Relaxed surfaces of ScHf4C5 (R-3m)

Miller indices refer to the conventional cell with roughly a = 3.3 Å, c = 40.3 Å. A slab's termination, or an adsorbate's site, needn't be the most stable one. Unless it was free, the lattice is the bulk crystal's, which may come from another functional.

A (1 0 -1 10) slab (25 C, 20 Hf and 5 Sc atoms), relaxed in r2SCAN:
50
Lattice="3.2824 0 0 0 16.4507 0 0 0 24.3632" pbc="T T F"
Sc 1.641 4.98 7.541
C 0 6.714 7.506
C 0 9.972 7.531
Hf 1.641 1.685 7.601
C 0 3.228 7.555
Hf 1.641 8.262 7.593
Hf 1.641 11.565 7.614
C 0 13.212 7.55
Hf 1.641 14.843 7.619
C 0 16.448 7.555
C 1.641 1.665 9.84
Hf 0 3.362 9.832
C 1.641 8.314 9.793
C 1.641 11.577 9.833
C 1.641 14.846 9.847
Hf 0 0.035 9.879
C 1.641 4.925 9.865
Sc 0 6.625 9.85
Hf 0 9.892 9.9
Hf 0 13.188 9.899
Hf 1.641 5.004 12.143
C 0 9.959 12.146
C 0 0.039 12.182
Hf 1.641 1.695 12.163
C 0 3.307 12.182
C 0 6.569 12.217
Sc 1.641 8.264 12.182
Hf 1.641 11.525 12.221
C 0 13.222 12.181
Hf 1.641 14.833 12.201
Hf 0 0.042 14.484
C 1.641 1.683 14.516
Hf 0 3.34 14.464
C 1.641 4.952 14.53
Hf 0 6.637 14.463
Sc 0 9.904 14.513
C 1.641 11.603 14.498
Hf 0 13.167 14.532
C 1.641 14.863 14.523
C 1.641 8.214 14.57
Hf 1.641 1.685 16.744
Hf 1.641 4.964 16.749
C 0 0.08 16.808
C 0 3.316 16.813
C 0 6.556 16.833
Hf 1.641 8.267 16.77
Sc 1.641 11.548 16.822
C 0 13.3 16.808
Hf 1.641 14.843 16.762
C 0 9.814 16.857

A (10-17) slab (40 C, 32 Hf and 8 Sc atoms), relaxed in r2SCAN:
80
Lattice="6.5648 0 0 -1.6412 14.9946 0 0 0 25.1976" pbc="T T F"
Sc 0 0.412 7.487
C 1.517 1.909 7.757
C 5.048 1.909 7.757
Hf 3.283 3.234 8.073
Hf 0 3.402 8.091
C 1.645 4.994 8.31
C 4.919 4.994 8.312
Hf 3.282 6.501 8.638
Hf 0 6.531 8.651
C 1.642 8.128 8.82
C 4.921 8.128 8.813
Hf 0.001 9.717 9.123
Hf 3.282 9.71 9.126
C 1.64 11.297 9.28
C 4.924 11.288 9.293
Hf 0.015 12.936 9.599
Hf 3.268 12.935 9.597
C 4.923 14.494 9.558
C 1.641 14.419 9.808
Sc 1.665 1.25 9.984
Sc 4.901 1.25 9.985
C 3.283 2.914 10.232
C 0 2.957 10.282
Hf 1.642 4.473 10.627
Hf 4.923 4.473 10.626
C 3.283 6.148 10.849
C 0 6.162 10.838
Hf 1.641 7.732 11.129
Hf 4.923 7.732 11.13
C 0.002 9.376 11.335
C 3.281 9.378 11.329
Hf 1.642 10.989 11.598
Hf 4.923 11.001 11.591
C -0.01 12.613 11.797
C 3.292 12.611 11.799
Hf 1.642 14.291 12.048
Hf 4.924 14.3 12.06
C 1.626 0.831 12.333
C 4.939 0.831 12.333
Sc 0 2.512 12.589
Sc 3.282 2.517 12.609
C 1.656 4.199 12.864
C 4.909 4.199 12.865
Hf 0 5.733 13.149
Hf 3.282 5.725 13.138
C 1.651 7.411 13.4
C 4.914 7.413 13.398
Hf -0.001 9.036 13.6
Hf 3.283 9.024 13.606
C 1.639 10.648 13.863
C 4.925 10.646 13.869
Hf 0 12.292 14.068
Hf 3.283 12.292 14.068
C 4.923 13.876 14.349
C 1.641 13.862 14.36
Hf 1.641 0.557 14.571
Hf 4.924 0.557 14.572
C 3.282 2.073 14.916
C 0 2.115 14.965
Sc 1.618 3.78 15.214
Sc 4.946 3.78 15.212
C 0 5.606 15.39
C 3.283 5.531 15.639
Hf 1.626 7.089 15.598
Hf 4.938 7.09 15.6
C 0.001 8.728 15.918
C 3.282 8.736 15.904
Hf 1.64 10.307 16.074
Hf 4.924 10.314 16.071
C -0.001 11.896 16.378
C 3.285 11.896 16.384
Hf 1.641 13.493 16.547
Hf 4.924 13.523 16.559
C 1.637 0.036 16.887
C 4.928 0.036 16.886
Hf 3.282 1.628 17.107
Hf 0 1.796 17.124
C 1.766 3.121 17.44
C 4.799 3.12 17.44
Sc 3.282 4.617 17.711
